Relaxed structures from a DFT study of the reaction N-H* + SiH2Cl2 → N-SiHCl2* + H2 (first ligand exchange) on β-Si3N4(0001) with 6.0 NH2 and 6.0 NH per nm²

They can include metastable forms, forms that only their symmetry keeps from distorting, and reference structures, such as a clean host or a free molecule. Many lattices were held, and may come from another functional. Learned potentials proposed many of the starting structures, and made any amorphous part.

A slab (2 Cl, 47 H, 69 N and 46 Si atoms), relaxed in r2SCAN+rVV10 with the first 60 atoms held:
164
Lattice="13.1581 0 0 -6.5791 11.3953 0 0 0 27.5" pbc="T T F"
H 10.907 0.976 6
H 6.859 1.361 6
H 1.971 1.461 6
H 4.328 4.775 6
H 0.28 5.159 6
H 8.55 5.26 6
H -2.251 8.573 6
H 6.859 8.958 6
H 1.971 9.058 6
H 4.546 1.866 6.36
H -0.657 2.727 6.36
H 9.269 3.005 6.359
H -2.033 5.664 6.36
H 5.922 6.525 6.36
H 2.689 6.803 6.359
H 4.546 9.463 6.36
H -0.657 10.323 6.36
H -3.89 10.602 6.359
N 8.772 0 7.197
Si 10.487 0.212 7.197
Si 7.731 1.379 7.197
Si 1.52 2.207 7.197
N -0.203 2.392 7.197
N 4.609 2.426 7.197
N 8.752 2.779 7.197
N 2.193 3.798 7.197
Si 3.908 4.011 7.197
Si 1.152 5.177 7.197
Si 8.099 6.006 7.197
N -1.97 6.225 7.197
N 6.376 6.191 7.197
N 2.173 6.577 7.197
N -4.386 7.597 7.197
Si -2.672 7.809 7.197
Si 7.731 8.975 7.197
Si 1.52 9.804 7.197
N -0.203 9.989 7.197
N 4.609 10.023 7.197
N -4.406 10.375 7.197
N 4.386 0 8.649
N 10.985 1.02 8.649
N 1.97 1.372 8.649
N 6.783 1.406 8.649
Si 5.059 1.591 8.649
Si -1.152 2.42 8.649
Si 9.251 3.586 8.649
N -2.193 3.799 8.649
N 4.406 4.818 8.649
N 0.203 5.205 8.649
N 8.549 5.171 8.649
Si -1.52 5.389 8.649
Si 5.427 6.218 8.649
Si 2.672 7.384 8.649
N 4.386 7.597 8.649
N -2.173 8.617 8.649
N 1.97 8.969 8.649
N 6.782 9.003 8.649
Si 5.059 9.188 8.649
Si -1.152 10.017 8.649
Si -3.908 11.183 8.649
Si 10.492 0.203 10.102
Si 7.738 1.391 10.104
Si 1.505 2.209 10.101
N -0.22 2.393 10.093
N 4.62 2.414 10.094
N 8.758 2.792 10.094
N 2.192 3.8 10.127
Si 3.914 3.999 10.102
Si 1.157 5.188 10.101
Si 8.086 6.006 10.102
N -1.962 6.212 10.093
N 6.36 6.19 10.094
N 2.179 6.591 10.093
N -4.384 7.596 10.126
Si -2.665 7.797 10.101
Si 7.74 8.986 10.102
Si 1.506 9.805 10.099
N -0.218 9.984 10.095
N 4.615 10.011 10.095
N -4.398 10.389 10.092
N 2.192 11.393 10.133
N 4.385 0.003 11.642
N 10.978 1.013 11.551
N 1.954 1.38 11.551
N 6.798 1.415 11.56
Si 5.077 1.589 11.557
Si -1.165 2.412 11.554
Si 9.244 3.602 11.558
N -2.196 3.802 11.645
N 4.409 4.802 11.555
N 0.212 5.221 11.553
N 8.526 5.173 11.556
Si -1.509 5.389 11.557
Si 5.419 6.204 11.556
Si 2.676 7.392 11.55
N 4.39 7.597 11.646
N -2.167 8.6 11.556
N 1.957 8.968 11.561
N 6.799 9.011 11.555
Si 5.083 9.185 11.551
Si -1.169 10.007 11.553
Si -3.914 11.202 11.552
N -0.156 2.423 12.931
N 4.572 2.453 12.94
N 8.754 2.721 12.938
N 6.417 6.214 12.942
N -2.02 6.257 12.938
N 2.176 6.52 12.935
N -0.157 10.035 12.934
N 4.568 10.073 12.915
N -4.411 10.331 12.929
Si 10.484 0.244 13.025
Si 7.722 1.365 13.028
Si 1.538 2.208 13.018
Si 3.901 4.022 13.022
Si 1.141 5.152 13.014
Si 8.113 6.005 13.022
Si -2.692 7.828 13.019
Si 7.725 8.968 13.026
Si 1.537 9.827 12.993
N 2.195 3.797 13.168
N 8.763 7.596 13.171
N 2.199 11.391 13.197
H 4.151 1.822 13.624
H 9.505 2.685 13.63
H -0.495 3.097 13.619
H -2.447 5.624 13.618
H 2.961 6.411 13.583
H 6.055 6.864 13.64
H -3.667 10.301 13.627
H -0.486 10.738 13.599
H 4.468 9.472 13.724
H 1.402 7.942 14.257
N 10.922 1.148 14.421
N 6.729 1.28 14.437
N 2.106 1.385 14.424
N 4.31 4.933 14.424
N 0.144 5.094 14.419
N 8.683 5.179 14.425
N -2.266 8.741 14.419
N 6.752 8.942 14.442
H 11.9 1.371 14.539
H -0.556 5.813 14.541
H 4.168 7.897 14.516
N 1.821 8.852 14.485
H 1.791 0.439 14.587
H 6.056 2.021 14.584
H 8.364 4.231 14.573
H 5.272 5.173 14.614
H -1.297 8.981 14.566
H 6.234 9.762 14.723
H 1.226 9.287 15.191
H 10.523 0.787 15.279
H 7.239 1.074 15.288
H 2.09 1.932 15.275
H 3.829 4.683 15.278
H 0.625 4.887 15.284
H 8.629 5.717 15.281
H 7.086 8.437 15.251
H -2.724 8.466 15.278
Si 3.428 8.085 15.765
H 2.34 7.21 16.238
Cl 3.497 9.974 16.645
Cl 4.966 7.174 16.997

A slab (2 Cl, 47 H, 69 N and 46 Si atoms), relaxed in r2SCAN+rVV10 with the first 60 atoms held:
164
Lattice="13.1581 0 0 -6.5791 11.3953 0 0 0 27.5" pbc="T T F"
H 10.907 0.976 6
H 6.859 1.361 6
H 1.971 1.461 6
H 4.328 4.775 6
H 0.28 5.159 6
H 8.55 5.26 6
H -2.251 8.573 6
H 6.859 8.958 6
H 1.971 9.058 6
H 4.546 1.866 6.36
H -0.657 2.727 6.36
H 9.269 3.005 6.359
H -2.033 5.664 6.36
H 5.922 6.525 6.36
H 2.689 6.803 6.359
H 4.546 9.463 6.36
H -0.657 10.323 6.36
H -3.89 10.602 6.359
N 8.772 0 7.197
Si 10.487 0.212 7.197
Si 7.731 1.379 7.197
Si 1.52 2.207 7.197
N -0.203 2.392 7.197
N 4.609 2.426 7.197
N 8.752 2.779 7.197
N 2.193 3.798 7.197
Si 3.908 4.011 7.197
Si 1.152 5.177 7.197
Si 8.099 6.006 7.197
N -1.97 6.225 7.197
N 6.376 6.191 7.197
N 2.173 6.577 7.197
N -4.386 7.597 7.197
Si -2.672 7.809 7.197
Si 7.731 8.975 7.197
Si 1.52 9.804 7.197
N -0.203 9.989 7.197
N 4.609 10.023 7.197
N -4.406 10.375 7.197
N 4.386 0 8.649
N 10.985 1.02 8.649
N 1.97 1.372 8.649
N 6.783 1.406 8.649
Si 5.059 1.591 8.649
Si -1.152 2.42 8.649
Si 9.251 3.586 8.649
N -2.193 3.799 8.649
N 4.406 4.818 8.649
N 0.203 5.205 8.649
N 8.549 5.171 8.649
Si -1.52 5.389 8.649
Si 5.427 6.218 8.649
Si 2.672 7.384 8.649
N 4.386 7.597 8.649
N -2.173 8.617 8.649
N 1.97 8.969 8.649
N 6.782 9.003 8.649
Si 5.059 9.188 8.649
Si -1.152 10.017 8.649
Si -3.908 11.183 8.649
Si 10.491 0.204 10.1
Si 7.74 1.39 10.101
Si 1.506 2.204 10.099
N -0.216 2.397 10.091
N 4.622 2.419 10.098
N 8.762 2.789 10.09
N 2.188 3.798 10.123
Si 3.911 4.001 10.102
Si 1.151 5.178 10.094
Si 8.093 6.008 10.103
N -1.96 6.217 10.091
N 6.364 6.182 10.096
N 2.181 6.581 10.095
N -4.384 7.6 10.117
Si -2.667 7.804 10.103
Si 7.736 8.986 10.109
Si 1.504 9.806 10.103
N -0.217 9.983 10.098
N 4.602 10.004 10.099
N -4.396 10.389 10.094
N 2.191 11.389 10.125
N 10.972 1.021 11.54
N 1.962 1.376 11.547
Si -1.17 2.41 11.547
N 0.204 5.233 11.549
N 8.549 5.179 11.546
Si 2.713 7.421 11.496
N 6.802 1.416 11.554
Si 5.086 1.589 11.56
Si 9.245 3.603 11.553
N -2.192 3.803 11.642
N 4.375 4.824 11.558
Si -1.53 5.395 11.559
Si 5.435 6.2 11.564
N 4.401 7.59 11.624
N -2.161 8.602 11.557
N 1.952 8.957 11.573
N 6.797 9.013 11.563
Si 5.083 9.194 11.564
Si -1.16 10.006 11.564
Si -3.907 11.195 11.557
N 4.393 0.004 11.65
N -0.145 2.423 12.915
N 4.6 2.465 12.947
N 8.761 2.725 12.931
N 6.428 6.185 12.937
N -2.016 6.257 12.949
N -0.149 10.026 12.948
N 4.549 10.044 12.941
N -4.407 10.338 12.942
Si 10.496 0.229 13.016
Si 7.734 1.369 13.019
Si 1.546 2.196 13.01
Si 3.92 4.019 13.026
Si 1.092 5.076 13.003
Si 8.124 5.994 13.03
N 2.188 6.529 12.975
Si -2.7 7.829 13.02
Si 7.728 8.968 13.044
Si 1.55 9.829 13.031
N 8.79 0.005 13.143
N 2.199 3.795 13.132
N 8.762 7.593 13.125
H 3.04 6.247 13.526
H 9.506 2.698 13.628
H -2.493 5.638 13.617
H 1.767 7.271 13.579
H -3.641 10.268 13.616
H -0.474 10.744 13.602
H 4.219 1.836 13.655
H -0.537 2.997 13.658
H 5.137 9.737 13.733
H 6.028 6.537 13.809
N 10.944 1.132 14.409
N 6.753 1.264 14.433
N 2.12 1.408 14.423
N 4.185 4.981 14.419
N 0.162 5.142 14.424
N 8.726 5.188 14.424
N -2.304 8.748 14.42
H 8.411 4.23 14.515
H -0.608 5.789 14.512
N 1.814 8.875 14.479
N 6.763 9.101 14.453
H 1.886 0.439 14.579
H 11.932 1.277 14.563
H 6.147 2.045 14.644
H -1.352 9.033 14.586
H 4.236 7.926 14.685
H 5.071 5.291 14.829
H 0.929 8.818 14.976
H 6.869 9.949 14.995
H 6.658 8.297 15.09
H 3.568 4.747 15.188
H 10.512 0.78 15.255
H 7.269 0.985 15.26
H 2.122 1.945 15.28
H 0.591 4.895 15.303
H 8.401 5.691 15.255
H -2.783 8.477 15.269
Si 3.14 8.433 15.506
Cl 6.286 6.52 16.252
H 2.605 7.433 16.453
Cl 3.824 9.997 16.664

A slab (2 Cl, 47 H, 69 N and 46 Si atoms), relaxed in r2SCAN+rVV10 with the first 60 atoms held:
164
Lattice="13.1581 0 0 -6.5791 11.3953 0 0 0 27.5" pbc="T T F"
H 10.907 0.976 6
H 6.859 1.361 6
H 1.971 1.461 6
H 4.328 4.775 6
H 0.28 5.159 6
H 8.55 5.26 6
H -2.251 8.573 6
H 6.859 8.958 6
H 1.971 9.058 6
H 4.546 1.866 6.36
H -0.657 2.727 6.36
H 9.269 3.005 6.359
H -2.033 5.664 6.36
H 5.922 6.525 6.36
H 2.689 6.803 6.359
H 4.546 9.463 6.36
H -0.657 10.323 6.36
H -3.89 10.602 6.359
N 8.772 0 7.197
Si 10.487 0.212 7.197
Si 7.731 1.379 7.197
Si 1.52 2.207 7.197
N -0.203 2.392 7.197
N 4.609 2.426 7.197
N 8.752 2.779 7.197
N 2.193 3.798 7.197
Si 3.908 4.011 7.197
Si 1.152 5.177 7.197
Si 8.099 6.006 7.197
N -1.97 6.225 7.197
N 6.376 6.191 7.197
N 2.173 6.577 7.197
N -4.386 7.597 7.197
Si -2.672 7.809 7.197
Si 7.731 8.975 7.197
Si 1.52 9.804 7.197
N -0.203 9.989 7.197
N 4.609 10.023 7.197
N -4.406 10.375 7.197
N 4.386 0 8.649
N 10.985 1.02 8.649
N 1.97 1.372 8.649
N 6.783 1.406 8.649
Si 5.059 1.591 8.649
Si -1.152 2.42 8.649
Si 9.251 3.586 8.649
N -2.193 3.799 8.649
N 4.406 4.818 8.649
N 0.203 5.205 8.649
N 8.549 5.171 8.649
Si -1.52 5.389 8.649
Si 5.427 6.218 8.649
Si 2.672 7.384 8.649
N 4.386 7.597 8.649
N -2.173 8.617 8.649
N 1.97 8.969 8.649
N 6.782 9.003 8.649
Si 5.059 9.188 8.649
Si -1.152 10.017 8.649
Si -3.908 11.183 8.649
Si 10.494 0.201 10.105
Si 7.739 1.389 10.104
Si 1.502 2.207 10.101
N -0.221 2.397 10.096
N 4.622 2.42 10.096
N 8.761 2.79 10.094
N 2.189 3.799 10.127
Si 3.911 3.999 10.099
Si 1.153 5.182 10.099
Si 8.091 6.005 10.103
N -1.961 6.214 10.092
N 6.364 6.184 10.09
N 2.19 6.579 10.097
N -4.385 7.597 10.126
Si -2.666 7.801 10.103
Si 7.741 8.987 10.104
Si 1.501 9.807 10.104
N -0.22 9.988 10.092
N 4.616 10.008 10.096
N -4.401 10.393 10.094
N 2.194 11.391 10.129
Si 2.709 7.427 11.504
Si -1.175 10.017 11.549
N 4.379 0.012 11.636
N 10.989 0.999 11.557
N 1.952 1.385 11.554
N 6.8 1.417 11.557
Si 5.085 1.59 11.558
Si -1.171 2.406 11.557
Si 9.24 3.596 11.562
N 10.962 3.8 11.647
N 4.388 4.82 11.553
N 0.212 5.241 11.559
N 8.53 5.172 11.556
Si -1.522 5.391 11.558
Si 5.432 6.203 11.553
N 4.404 7.598 11.63
N -2.168 8.605 11.553
N 1.94 8.956 11.566
N 6.804 9.017 11.558
Si 5.092 9.196 11.56
Si -3.916 11.205 11.556
N -0.149 2.441 12.926
N 4.586 2.462 12.942
N 8.752 2.714 12.94
N 6.422 6.218 12.94
N -2.019 6.261 12.939
N 4.566 10.046 12.934
N -0.176 10.054 12.921
N -4.409 10.337 12.937
Si 10.483 0.22 13.032
Si 7.728 1.348 13.031
Si 1.54 2.211 13.02
Si 3.915 4.019 13.017
Si 1.105 5.112 13.022
Si 8.121 6.01 13.022
N 2.202 6.553 12.989
Si -2.685 7.839 13.025
Si 7.727 8.971 13.034
Si 1.509 9.806 13.034
N 2.202 3.813 13.154
N -4.387 7.601 13.163
N 2.2 11.374 13.162
H 3.057 6.304 13.535
H 4.199 1.831 13.646
H 9.504 2.674 13.632
H -2.453 5.631 13.618
H 6.088 6.917 13.608
H 1.789 7.334 13.603
H -3.657 10.293 13.627
H -0.506 10.753 13.591
H -0.538 3.023 13.665
H 4.362 9.408 13.712
N 10.912 1.138 14.423
N 6.743 1.249 14.436
N 2.105 1.408 14.43
N 4.281 4.988 14.386
N 0.163 5.173 14.44
N 8.697 5.183 14.417
N -2.279 8.749 14.425
N 1.672 8.799 14.437
N 6.763 8.881 14.447
H -0.546 5.89 14.518
H 1.808 0.454 14.584
H 11.902 1.276 14.579
H 8.394 4.232 14.577
H 5.231 5.281 14.562
H -1.325 9.023 14.602
H 6.114 2.006 14.659
H 3.962 8.179 14.739
H 6.094 9.589 14.714
H 0.762 8.836 14.896
H 3.775 4.81 15.243
H 10.493 0.759 15.267
H 7.187 0.871 15.264
H 2.057 1.949 15.284
H 0.659 5.052 15.314
H 8.704 5.72 15.274
H -2.736 8.469 15.283
H 7.204 8.485 15.265
Si 2.82 8.434 15.728
H 2.833 7.049 16.272
Cl 3.982 9.925 16.696
Cl 1.062 8.831 17.209

A slab (2 Cl, 47 H, 69 N and 46 Si atoms), relaxed in r2SCAN+rVV10 with the first 60 atoms held:
164
Lattice="13.1581 0 0 -6.5791 11.3953 0 0 0 27.5" pbc="T T F"
H 10.907 0.976 6
H 6.859 1.361 6
H 1.971 1.461 6
H 4.328 4.775 6
H 0.28 5.159 6
H 8.55 5.26 6
H -2.251 8.573 6
H 6.859 8.958 6
H 1.971 9.058 6
H 4.546 1.866 6.36
H -0.657 2.727 6.36
H 9.269 3.005 6.359
H -2.033 5.664 6.36
H 5.922 6.525 6.36
H 2.689 6.803 6.359
H 4.546 9.463 6.36
H -0.657 10.323 6.36
H -3.89 10.602 6.359
N 8.772 0 7.197
Si 10.487 0.212 7.197
Si 7.731 1.379 7.197
Si 1.52 2.207 7.197
N -0.203 2.392 7.197
N 4.609 2.426 7.197
N 8.752 2.779 7.197
N 2.193 3.798 7.197
Si 3.908 4.011 7.197
Si 1.152 5.177 7.197
Si 8.099 6.006 7.197
N -1.97 6.225 7.197
N 6.376 6.191 7.197
N 2.173 6.577 7.197
N -4.386 7.597 7.197
Si -2.672 7.809 7.197
Si 7.731 8.975 7.197
Si 1.52 9.804 7.197
N -0.203 9.989 7.197
N 4.609 10.023 7.197
N -4.406 10.375 7.197
N 4.386 0 8.649
N 10.985 1.02 8.649
N 1.97 1.372 8.649
N 6.783 1.406 8.649
Si 5.059 1.591 8.649
Si -1.152 2.42 8.649
Si 9.251 3.586 8.649
N -2.193 3.799 8.649
N 4.406 4.818 8.649
N 0.203 5.205 8.649
N 8.549 5.171 8.649
Si -1.52 5.389 8.649
Si 5.427 6.218 8.649
Si 2.672 7.384 8.649
N 4.386 7.597 8.649
N -2.173 8.617 8.649
N 1.97 8.969 8.649
N 6.782 9.003 8.649
Si 5.059 9.188 8.649
Si -1.152 10.017 8.649
Si -3.908 11.183 8.649
Si 10.492 0.201 10.103
Si 7.738 1.39 10.103
Si 1.505 2.207 10.102
N -0.22 2.391 10.094
N 4.619 2.414 10.094
N 8.761 2.791 10.093
N 2.192 3.799 10.13
Si 3.914 3.998 10.1
Si 1.158 5.188 10.101
Si 8.087 6.007 10.102
N -1.962 6.212 10.094
N 6.362 6.19 10.093
N 2.183 6.589 10.092
N -4.385 7.598 10.131
Si -2.664 7.798 10.103
Si 7.739 8.988 10.102
Si 1.503 9.803 10.102
N -0.22 9.988 10.094
N 4.616 10.009 10.095
N -4.4 10.39 10.094
N 2.192 11.392 10.134
Si 2.676 7.398 11.545
N 4.383 0.002 11.642
N 10.988 1.001 11.557
N 1.95 1.376 11.555
N 6.798 1.42 11.556
Si 5.079 1.586 11.555
Si -1.165 2.407 11.556
Si 9.246 3.6 11.556
N -2.193 3.799 11.645
N 4.411 4.802 11.553
N 0.215 5.227 11.556
N 8.532 5.174 11.555
Si -1.507 5.387 11.557
Si 5.421 6.205 11.554
N 4.391 7.598 11.646
N -2.167 8.6 11.556
N 1.944 8.965 11.56
N 6.796 9.018 11.556
Si 5.078 9.187 11.556
Si -1.168 10.009 11.555
Si -3.914 11.2 11.556
N -0.154 2.427 12.933
N 4.564 2.451 12.935
N 8.757 2.722 12.934
N 6.424 6.221 12.936
N -2.019 6.253 12.938
N 2.206 6.505 12.937
N -0.163 10.037 12.935
N 4.557 10.054 12.935
N -4.406 10.325 12.938
Si 10.476 0.235 13.028
Si 7.718 1.369 13.029
Si 1.538 2.207 13.019
Si 3.901 4.018 13.013
Si 1.144 5.153 13.016
Si 8.12 6.008 13.019
Si -2.681 7.828 13.023
Si 7.725 8.962 13.02
Si 1.525 9.821 13.012
N 2.196 3.797 13.176
N -4.386 7.599 13.179
N 2.19 11.394 13.203
H 3.017 6.356 13.549
H 4.155 1.817 13.623
H 9.513 2.674 13.62
H -0.5 3.096 13.622
H -2.437 5.621 13.623
H 6.088 6.908 13.614
H -3.646 10.277 13.62
H -0.505 10.716 13.617
H 4.229 9.421 13.66
H 1.884 7.852 14.079
N 10.917 1.155 14.415
N 6.716 1.308 14.422
N 2.101 1.381 14.425
N 4.329 4.941 14.41
N 0.15 5.111 14.424
N 8.679 5.173 14.423
N -2.245 8.733 14.424
N 1.967 8.845 14.377
N 6.724 8.893 14.428
H 11.899 1.36 14.539
H 8.374 4.217 14.548
H 5.307 5.158 14.547
H -0.526 5.853 14.546
H 1.795 0.428 14.567
H 6.056 2.055 14.584
H -1.272 8.962 14.574
H 6.084 9.659 14.597
H 10.502 0.821 15.276
H 7.149 0.984 15.276
H 2.051 1.918 15.281
H 3.892 4.642 15.272
H 0.644 4.914 15.284
H 8.601 5.701 15.283
H -2.69 8.44 15.283
H 7.221 8.65 15.276
Si 2.06 9.006 16.035
H 5.725 6.925 16.354
H 2.015 7.691 16.694
Cl 3.804 9.912 16.678
Cl 0.54 10.149 16.837
H 5.868 6.479 16.936

A slab (2 Cl, 47 H, 69 N and 46 Si atoms), relaxed in r2SCAN+rVV10 with the first 60 atoms held:
164
Lattice="13.1581 0 0 -6.5791 11.3953 0 0 0 27.5" pbc="T T F"
H 10.907 0.976 6
H 6.859 1.361 6
H 1.971 1.461 6
H 4.328 4.775 6
H 0.28 5.159 6
H 8.55 5.26 6
H -2.251 8.573 6
H 6.859 8.958 6
H 1.971 9.058 6
H 4.546 1.866 6.36
H -0.657 2.727 6.36
H 9.269 3.005 6.359
H -2.033 5.664 6.36
H 5.922 6.525 6.36
H 2.689 6.803 6.359
H 4.546 9.463 6.36
H -0.657 10.323 6.36
H -3.89 10.602 6.359
N 8.772 0 7.197
Si 10.487 0.212 7.197
Si 7.731 1.379 7.197
Si 1.52 2.207 7.197
N -0.203 2.392 7.197
N 4.609 2.426 7.197
N 8.752 2.779 7.197
N 2.193 3.798 7.197
Si 3.908 4.011 7.197
Si 1.152 5.177 7.197
Si 8.099 6.006 7.197
N -1.97 6.225 7.197
N 6.376 6.191 7.197
N 2.173 6.577 7.197
N -4.386 7.597 7.197
Si -2.672 7.809 7.197
Si 7.731 8.975 7.197
Si 1.52 9.804 7.197
N -0.203 9.989 7.197
N 4.609 10.023 7.197
N -4.406 10.375 7.197
N 4.386 0 8.649
N 10.985 1.02 8.649
N 1.97 1.372 8.649
N 6.783 1.406 8.649
Si 5.059 1.591 8.649
Si -1.152 2.42 8.649
Si 9.251 3.586 8.649
N -2.193 3.799 8.649
N 4.406 4.818 8.649
N 0.203 5.205 8.649
N 8.549 5.171 8.649
Si -1.52 5.389 8.649
Si 5.427 6.218 8.649
Si 2.672 7.384 8.649
N 4.386 7.597 8.649
N -2.173 8.617 8.649
N 1.97 8.969 8.649
N 6.782 9.003 8.649
Si 5.059 9.188 8.649
Si -1.152 10.017 8.649
Si -3.908 11.183 8.649
N 8.773 -0.001 10.133
Si 10.494 0.2 10.103
Si 7.739 1.39 10.101
Si 1.504 2.208 10.101
N -0.22 2.391 10.094
N 4.62 2.416 10.093
N 8.76 2.791 10.094
N 2.193 3.799 10.131
Si 3.914 3.999 10.101
Si 1.158 5.189 10.102
Si 8.085 6.005 10.103
N -1.963 6.211 10.094
N 6.359 6.19 10.096
N 2.182 6.59 10.094
N -4.386 7.596 10.131
Si -2.665 7.796 10.101
Si 7.739 8.987 10.102
Si 1.506 9.804 10.101
N -0.218 9.987 10.092
N 4.618 10.009 10.096
N -4.399 10.389 10.091
Si -1.166 10.006 11.549
Si -3.908 11.202 11.548
N 4.388 0.003 11.634
N 10.989 1.001 11.557
N 1.95 1.376 11.553
N 6.797 1.421 11.556
Si 5.078 1.587 11.552
Si -1.165 2.407 11.556
Si 9.246 3.599 11.557
N 10.964 3.797 11.646
N 4.41 4.802 11.558
N 0.214 5.217 11.554
N 8.53 5.172 11.557
Si -1.506 5.384 11.555
Si 5.418 6.206 11.559
Si 2.667 7.399 11.555
N -2.165 8.598 11.554
N 1.951 8.971 11.557
N 6.798 9.019 11.559
Si 5.078 9.185 11.559
N 4.387 7.597 11.656
N -0.16 2.419 12.937
N 4.556 2.444 12.933
N 8.758 2.719 12.937
N -2.018 6.249 12.937
N 6.424 6.217 12.941
N 2.171 6.517 12.933
N -0.165 10.029 12.929
N 4.562 10.052 12.938
N -4.387 10.324 12.927
Si 10.476 0.229 13.024
Si 7.725 1.36 13.021
Si 1.533 2.204 13.017
Si 3.891 4.015 13.012
Si 1.14 5.155 13.018
Si 8.121 6.006 13.021
Si -2.68 7.823 13.018
Si 7.739 8.969 13.016
Si 1.526 9.808 13.013
N 2.189 3.794 13.177
N -4.385 7.597 13.176
N 2.193 11.389 13.186
H 4.131 1.809 13.611
H 9.514 2.673 13.622
H -0.497 3.1 13.62
H -2.444 5.618 13.618
H 2.912 6.488 13.63
H 6.091 6.891 13.63
H 4.187 9.425 13.647
H -3.63 10.279 13.611
H -0.5 10.714 13.609
N 10.914 1.13 14.429
N 6.72 1.29 14.424
N 2.099 1.372 14.422
N 4.354 4.882 14.445
N 0.142 5.089 14.424
N 8.682 5.176 14.427
N -2.241 8.727 14.422
N 2.003 8.942 14.444
N 6.767 8.95 14.441
H 1.797 0.415 14.548
H 11.896 1.343 14.547
H 6.045 2.032 14.549
H 8.375 4.219 14.548
H 5.352 5.042 14.537
H 1.568 8.029 14.527
H -0.543 5.82 14.555
H 4.476 7.659 14.594
H -1.264 8.95 14.55
H 6.148 9.737 14.586
H 10.517 0.765 15.286
H 7.215 1.091 15.284
H 2.02 1.9 15.282
H 4.003 4.437 15.286
H 0.627 4.867 15.284
H 8.571 5.703 15.284
H -2.667 8.405 15.281
H 7.274 8.728 15.289
H 1.841 9.487 15.284
Si 4.236 7.578 16.025
H 2.976 6.939 16.442
Cl 5.776 6.541 16.933
Cl 4.295 9.463 16.868

A slab (2 Cl, 47 H, 69 N and 46 Si atoms), relaxed in r2SCAN+rVV10 with the first 60 atoms held:
164
Lattice="13.1581 0 0 -6.5791 11.3953 0 0 0 27.5" pbc="T T F"
H 10.907 0.976 6
H 6.859 1.361 6
H 1.971 1.461 6
H 4.328 4.775 6
H 0.28 5.159 6
H 8.55 5.26 6
H -2.251 8.573 6
H 6.859 8.958 6
H 1.971 9.058 6
H 4.546 1.866 6.36
H -0.657 2.727 6.36
H 9.269 3.005 6.359
H -2.033 5.664 6.36
H 5.922 6.525 6.36
H 2.689 6.803 6.359
H 4.546 9.463 6.36
H -0.657 10.323 6.36
H -3.89 10.602 6.359
N 8.772 0 7.197
Si 10.487 0.212 7.197
Si 7.731 1.379 7.197
Si 1.52 2.207 7.197
N -0.203 2.392 7.197
N 4.609 2.426 7.197
N 8.752 2.779 7.197
N 2.193 3.798 7.197
Si 3.908 4.011 7.197
Si 1.152 5.177 7.197
Si 8.099 6.006 7.197
N -1.97 6.225 7.197
N 6.376 6.191 7.197
N 2.173 6.577 7.197
N -4.386 7.597 7.197
Si -2.672 7.809 7.197
Si 7.731 8.975 7.197
Si 1.52 9.804 7.197
N -0.203 9.989 7.197
N 4.609 10.023 7.197
N -4.406 10.375 7.197
N 4.386 0 8.649
N 10.985 1.02 8.649
N 1.97 1.372 8.649
N 6.783 1.406 8.649
Si 5.059 1.591 8.649
Si -1.152 2.42 8.649
Si 9.251 3.586 8.649
N -2.193 3.799 8.649
N 4.406 4.818 8.649
N 0.203 5.205 8.649
N 8.549 5.171 8.649
Si -1.52 5.389 8.649
Si 5.427 6.218 8.649
Si 2.672 7.384 8.649
N 4.386 7.597 8.649
N -2.173 8.617 8.649
N 1.97 8.969 8.649
N 6.782 9.003 8.649
Si 5.059 9.188 8.649
Si -1.152 10.017 8.649
Si -3.908 11.183 8.649
N 8.764 0.001 10.133
Si 10.489 0.195 10.102
Si 7.743 1.395 10.102
Si 1.512 2.21 10.106
N -0.212 2.378 10.086
N 4.61 2.41 10.101
N 8.755 2.795 10.088
N 2.201 3.802 10.123
Si 3.914 4.005 10.1
Si 1.165 5.192 10.099
Si 8.086 6.009 10.102
N -1.954 6.217 10.087
N 6.358 6.186 10.095
N 2.188 6.593 10.098
N -4.387 7.598 10.118
Si -2.666 7.797 10.108
Si 7.735 8.984 10.103
Si 1.502 9.803 10.107
N -0.223 9.992 10.102
N 4.613 10.004 10.094
N -4.41 10.394 10.096
N 10.978 0.994 11.549
Si 5.085 1.531 11.502
Si -1.181 2.4 11.528
Si 9.264 3.62 11.533
N 0.231 5.208 11.548
Si -1.487 5.379 11.537
N 1.981 1.401 11.573
N 6.796 1.456 11.578
N -2.184 3.801 11.594
N 4.442 4.775 11.57
N 8.529 5.176 11.551
Si 5.431 6.212 11.566
Si 2.665 7.409 11.563
N -2.176 8.586 11.569
N 1.948 8.984 11.567
N 6.798 9.014 11.559
Si 5.077 9.185 11.562
Si -1.17 9.979 11.565
Si -3.929 11.198 11.556
N -2.203 11.38 11.621
N 4.388 7.592 11.655
N -0.191 2.423 12.899
N 8.817 2.74 12.913
N -1.991 6.225 12.913
N 6.436 6.207 12.947
N 2.175 6.506 12.93
N -0.163 10.045 12.938
N 4.555 10.053 12.935
N -4.411 10.331 12.939
Si 10.483 0.234 13.037
Si 7.77 1.405 13.029
Si 1.474 2.206 13.046
N 4.561 2.381 13.006
Si 3.866 4.068 13.028
Si 1.138 5.148 13.025
Si 8.14 6.006 13.031
Si 7.734 8.957 13.026
Si 1.524 9.819 13.039
N -4.379 7.6 13.149
Si -2.664 7.783 13.053
N 8.761 0.017 13.193
N 2.201 3.775 13.157
H 3.955 1.719 13.514
H 5.42 2.306 13.644
H 9.59 2.677 13.58
H -0.576 3.004 13.64
H -2.344 5.597 13.632
H 6.114 6.905 13.623
H 4.167 9.424 13.639
H 2.875 6.549 13.668
H -3.786 10.509 13.725
H -0.655 10.408 13.757
N 10.927 1.126 14.424
N 6.813 1.807 14.444
N 4.397 4.858 14.437
N 0.173 5.06 14.436
N 8.713 5.223 14.442
N 6.739 8.88 14.43
N 2.085 8.983 14.435
N 1.748 1.448 14.542
H 5.355 5.167 14.521
H 1.449 0.486 14.63
H 7.097 2.77 14.633
H 1.736 8.052 14.611
N -2.113 8.358 14.559
H -1.107 8.437 14.649
H 6.074 9.623 14.595
H 11.896 1.289 14.655
H 8.631 4.246 14.662
H -0.487 5.789 14.664
H -2.516 9.17 15.012
H 2.579 1.572 15.105
H 10.34 1.051 15.247
H 8.921 5.795 15.247
H 3.985 4.585 15.318
H 0.597 4.652 15.257
H 7.223 8.622 15.281
H 2.087 9.537 15.283
Cl 4.468 0.074 15.375
Si 6.75 1.03 16.007
H 0.522 11.001 16.041
Cl 8.639 1.787 16.822
H 5.913 1.694 17.011
